Relaxed surfaces of MnMg4O5 (Immm)

Miller indices refer to the conventional cell with roughly a = 3.0 Å, b = 4.3 Å, c = 15.1 Å. A slab's termination, or an adsorbate's site, needn't be the most stable one. Unless it was free, the lattice is the bulk crystal's, which may come from another functional.

A (010) slab (40 Mg, 10 Mn and 50 O atoms), relaxed in r2SCAN:
100
Lattice="5.9948 0 0 0 15.0896 0 0 0 22.828" pbc="T T F"
Mn 2.997 0 7.09
Mn 5.994 0 7.09
O 1.498 7.545 7.112
O 4.495 7.545 7.112
O 1.498 1.582 7.157
O 4.495 1.582 7.157
Mg 0 3.051 7.21
Mg 2.997 3.051 7.21
O 1.498 4.539 7.172
O 4.495 4.539 7.172
Mg 0 6.025 7.206
Mg 2.997 6.025 7.206
Mg 0 9.064 7.206
Mg 2.997 9.064 7.206
O 1.498 10.551 7.172
O 4.495 10.551 7.172
Mg 0 12.039 7.21
Mg 2.997 12.039 7.21
O 1.498 13.507 7.157
O 4.495 13.507 7.157
O 0 0 9.26
O 2.997 0 9.26
Mg 1.499 1.517 9.274
Mg 4.496 1.517 9.274
O 0 3.007 9.298
O 2.997 3.007 9.298
Mg 1.498 4.5 9.299
Mg 4.496 4.5 9.299
O 0 5.948 9.303
O 2.997 5.948 9.303
Mn 1.499 7.545 9.275
Mn 4.496 7.545 9.275
O 0 9.142 9.303
O 2.997 9.142 9.303
Mg 1.498 10.59 9.299
Mg 4.496 10.59 9.299
O 0 12.083 9.298
O 2.997 12.083 9.298
Mg 1.499 13.573 9.274
Mg 4.496 13.573 9.274
Mn 0 0 11.414
Mn 2.997 0 11.414
O 1.499 1.586 11.414
O 4.496 1.586 11.414
Mg 0 3.033 11.414
Mg 2.997 3.033 11.414
O 1.499 4.527 11.414
O 4.496 4.527 11.414
Mg 0 6.015 11.414
Mg 2.997 6.015 11.414
O 1.499 7.545 11.414
O 4.496 7.545 11.414
Mg 0 9.075 11.414
Mg 2.997 9.075 11.414
O 1.499 10.562 11.414
O 4.496 10.562 11.414
Mg 0 12.056 11.414
Mg 2.997 12.056 11.414
O 1.499 13.504 11.414
O 4.496 13.504 11.414
O 0 3.007 13.53
O 2.998 3.007 13.53
Mg 1.499 4.5 13.529
Mg 4.496 4.5 13.529
O 0 5.948 13.525
O 2.998 5.948 13.525
O 0 9.142 13.525
O 2.998 9.142 13.525
Mg 1.499 10.59 13.529
Mg 4.496 10.59 13.529
O 0 12.083 13.53
O 2.998 12.083 13.53
O 0 0 13.568
O 2.998 0 13.568
Mg 1.499 1.517 13.554
Mg 4.496 1.517 13.554
Mn 1.499 7.545 13.553
Mn 4.496 7.545 13.553
Mg 1.499 13.573 13.554
Mg 4.496 13.573 13.554
Mg 0 3.051 15.618
Mg 2.998 3.051 15.618
Mg 0 6.025 15.622
Mg 2.998 6.025 15.622
Mg 0 9.064 15.622
Mg 2.998 9.064 15.622
Mg 0 12.039 15.618
Mg 2.998 12.039 15.618
Mn 0.001 0 15.738
Mn 2.998 0 15.738
O 1.499 1.582 15.671
O 4.497 1.582 15.671
O 1.5 4.539 15.656
O 4.497 4.539 15.656
O 1.5 7.545 15.716
O 4.497 7.545 15.716
O 1.5 10.551 15.656
O 4.497 10.551 15.656
O 1.499 13.507 15.671
O 4.497 13.507 15.671

A (105) slab (40 Mg, 10 Mn and 50 O atoms), relaxed in r2SCAN:
100
Lattice="8.508 0 0 -2.127 10.6337 0 0 0 22.9584" pbc="T T F"
O 0 8.528 7.122
O 4.254 8.528 7.122
O 0 0.074 7.249
Mn 2.127 0.08 7.193
O 4.254 0.074 7.249
Mn 6.381 0.08 7.193
O 2.127 2.261 7.234
O 6.381 2.261 7.234
O 0 4.33 7.228
O 4.254 4.33 7.228
Mg 0 6.431 7.247
O 2.127 6.449 7.234
Mg 4.254 6.431 7.247
O 6.381 6.449 7.234
Mg 2.127 8.558 7.242
Mg 6.381 8.558 7.242
Mg 0 2.233 7.282
Mg 4.254 2.233 7.282
Mg 2.127 4.346 7.282
Mg 6.381 4.346 7.282
Mg 0 4.324 9.346
Mg 4.254 4.324 9.346
O 0 6.407 9.302
Mg 2.127 6.449 9.343
O 4.254 6.407 9.302
Mg 6.381 6.449 9.343
Mn 0 8.605 9.332
Mn 4.254 8.605 9.332
Mg 0 0.109 9.36
Mg 4.254 0.109 9.36
O 2.127 0.154 9.395
O 6.381 0.154 9.395
O 0 2.214 9.355
Mg 2.127 2.228 9.358
O 4.254 2.214 9.355
Mg 6.381 2.228 9.358
O 2.127 4.338 9.369
O 6.381 4.338 9.369
O 2.127 8.591 9.356
O 6.381 8.591 9.356
O 0 4.285 11.424
O 4.254 4.285 11.424
O 0 0.102 11.471
Mg 2.127 0.121 11.491
O 4.254 0.102 11.471
Mg 6.381 0.121 11.491
Mg 0 2.209 11.467
O 2.127 2.228 11.487
Mg 4.254 2.209 11.467
O 6.381 2.228 11.487
Mg 2.127 4.331 11.467
Mg 6.381 4.331 11.467
Mn 0 6.482 11.479
O 2.127 6.482 11.479
Mn 4.254 6.482 11.479
O 6.381 6.482 11.479
Mg 2.127 8.633 11.491
Mg 6.381 8.633 11.491
O 0 8.679 11.534
O 4.254 8.679 11.534
Mg 0 0.102 13.601
O 2.127 0.116 13.604
Mg 4.254 0.102 13.601
O 6.381 0.116 13.604
O 0 2.175 13.563
Mg 2.127 2.221 13.599
O 4.254 2.175 13.563
Mg 6.381 2.221 13.599
Mn 0 4.359 13.627
O 2.127 4.372 13.602
Mn 4.254 4.359 13.627
O 6.381 4.372 13.602
Mg 2.127 6.515 13.616
Mg 6.381 6.515 13.616
Mg 0 8.64 13.613
O 2.127 8.626 13.589
Mg 4.254 8.64 13.613
O 6.381 8.626 13.589
O 0 6.557 13.656
O 4.254 6.557 13.656
O 0 0.069 15.724
Mg 2.127 0.097 15.676
O 4.254 0.069 15.724
Mg 6.381 0.097 15.676
O 2.127 2.256 15.709
O 6.381 2.256 15.709
Mg 2.127 4.405 15.717
Mg 6.381 4.405 15.717
Mg 0 6.532 15.712
O 2.127 6.515 15.724
Mg 4.254 6.532 15.712
O 6.381 6.515 15.724
O 0 8.634 15.73
Mg 2.127 8.617 15.676
O 4.254 8.634 15.73
Mg 6.381 8.617 15.676
Mn 0 2.25 15.766
Mn 4.254 2.25 15.766
O 0 4.435 15.836
O 4.254 4.435 15.836

A (010) slab with OH added as an adsorbate (1 H, 32 Mg, 8 Mn and 41 O atoms, net moment 1 μB), relaxed in r2SCAN with the first 40 atoms held:
82
Lattice="5.9948 0 0 0 15.0896 0 0 0 20.701" pbc="T T F"
Mn 2.996 0 5.83
Mn 5.994 0 5.83
O 1.498 1.586 5.898
O 4.495 1.586 5.898
O 1.498 4.547 5.926
O 4.495 4.547 5.926
O 1.498 7.545 5.875
O 4.495 7.545 5.875
O 1.498 10.543 5.926
O 4.495 10.543 5.926
O 1.498 13.503 5.898
O 4.495 13.503 5.898
Mg 0 3.058 5.959
Mg 2.997 3.058 5.959
Mg 0 6.032 5.965
Mg 2.997 6.032 5.965
Mg 0 9.058 5.965
Mg 2.997 9.058 5.965
Mg 0 12.032 5.959
Mg 2.997 12.032 5.959
O 0 0 7.996
O 2.997 0 7.996
Mg 1.499 1.518 8.01
Mg 4.496 1.518 8.01
O 0 3.014 8.041
O 2.997 3.014 8.041
Mn 1.499 7.545 8.047
Mn 4.496 7.545 8.047
O 0 12.076 8.041
O 2.997 12.076 8.041
Mg 1.499 13.572 8.01
Mg 4.496 13.572 8.01
Mg 1.498 4.508 8.051
Mg 4.496 4.508 8.051
O 0 5.958 8.065
O 2.997 5.958 8.065
O 0 9.132 8.065
O 2.997 9.132 8.065
Mg 1.498 10.582 8.051
Mg 4.496 10.582 8.051
O 1.49 1.587 10.135
O 4.485 1.586 10.135
Mg 2.977 3.039 10.15
Mg 5.979 3.035 10.15
O 1.473 4.531 10.148
O 4.462 4.524 10.146
O 1.523 10.558 10.15
Mg 0.02 12.053 10.148
Mg 3.014 12.058 10.148
O 1.507 13.502 10.135
O 4.507 13.503 10.135
Mn 0 0.001 10.156
Mn 2.997 0.003 10.156
Mg 2.979 6.021 10.182
Mg 5.959 6.013 10.195
O 4.496 7.548 10.182
Mg 0.016 9.063 10.191
Mg 3.032 9.075 10.196
O 4.533 10.564 10.15
O 1.497 7.547 10.322
Mg 1.486 1.519 12.239
Mg 4.484 1.515 12.238
Mg 4.449 4.481 12.234
O 5.887 5.928 12.24
O 2.885 6.016 12.242
O 3.104 9.171 12.245
Mg 1.57 10.593 12.236
Mg 4.541 10.612 12.233
Mg 1.512 13.576 12.237
Mg 4.508 13.58 12.236
O 2.997 0.008 12.324
O 2.969 3.019 12.272
O 5.968 2.99 12.267
Mg 1.432 4.506 12.252
O 0.123 9.068 12.281
O 0.029 12.07 12.274
O 3.025 12.103 12.267
O 0 15.082 12.324
Mn 1.498 7.536 12.382
Mn 4.477 7.533 12.383
O 1.549 7.48 14.204
H 0.964 8.154 14.566

A (010) slab (32 Mg, 8 Mn and 40 O atoms), relaxed in r2SCAN with the first 40 atoms held:
80
Lattice="5.9948 0 0 0 15.0896 0 0 0 20.701" pbc="T T F"
Mn 2.996 0 5.83
Mn 5.994 0 5.83
O 1.498 1.586 5.898
O 4.495 1.586 5.898
O 1.498 4.547 5.926
O 4.495 4.547 5.926
O 1.498 7.545 5.875
O 4.495 7.545 5.875
O 1.498 10.543 5.926
O 4.495 10.543 5.926
O 1.498 13.503 5.898
O 4.495 13.503 5.898
Mg 0 3.058 5.959
Mg 2.997 3.058 5.959
Mg 0 6.032 5.965
Mg 2.997 6.032 5.965
Mg 0 9.058 5.965
Mg 2.997 9.058 5.965
Mg 0 12.032 5.959
Mg 2.997 12.032 5.959
O 0 0 7.996
O 2.997 0 7.996
Mg 1.499 1.518 8.01
Mg 4.496 1.518 8.01
O 0 3.014 8.041
O 2.997 3.014 8.041
Mn 1.499 7.545 8.047
Mn 4.496 7.545 8.047
O 0 12.076 8.041
O 2.997 12.076 8.041
Mg 1.499 13.572 8.01
Mg 4.496 13.572 8.01
Mg 1.498 4.508 8.051
Mg 4.496 4.508 8.051
O 0 5.958 8.065
O 2.997 5.958 8.065
O 0 9.132 8.065
O 2.997 9.132 8.065
Mg 1.498 10.582 8.051
Mg 4.496 10.582 8.051
O 1.499 1.587 10.136
O 4.496 1.587 10.136
O 1.498 13.502 10.136
O 4.496 13.502 10.136
Mn 0 0 10.154
Mn 2.997 0 10.154
Mg 0 3.037 10.15
Mg 2.997 3.037 10.15
O 1.499 4.532 10.159
O 4.496 4.531 10.159
Mg 0 6.026 10.19
Mg 2.997 6.026 10.19
O 1.498 7.545 10.205
O 4.496 7.545 10.204
Mg 0 9.064 10.19
Mg 2.997 9.063 10.19
O 1.498 10.558 10.159
O 4.496 10.558 10.159
Mg 0 12.052 10.15
Mg 2.997 12.052 10.15
Mg 1.499 1.513 12.236
Mg 4.496 1.513 12.235
Mg 1.499 4.488 12.242
Mg 4.496 4.488 12.242
Mg 1.497 10.601 12.242
Mg 4.495 10.602 12.242
Mg 1.498 13.576 12.236
Mg 4.495 13.576 12.236
O 0 0 12.326
O 2.997 -0.001 12.326
O 0 2.998 12.274
O 2.997 2.998 12.275
O 0 5.958 12.302
O 2.998 5.958 12.303
O 2.996 9.132 12.302
O 5.993 9.132 12.302
O 2.997 12.091 12.275
O 5.994 12.091 12.275
Mn 1.498 7.545 12.369
Mn 4.495 7.545 12.369
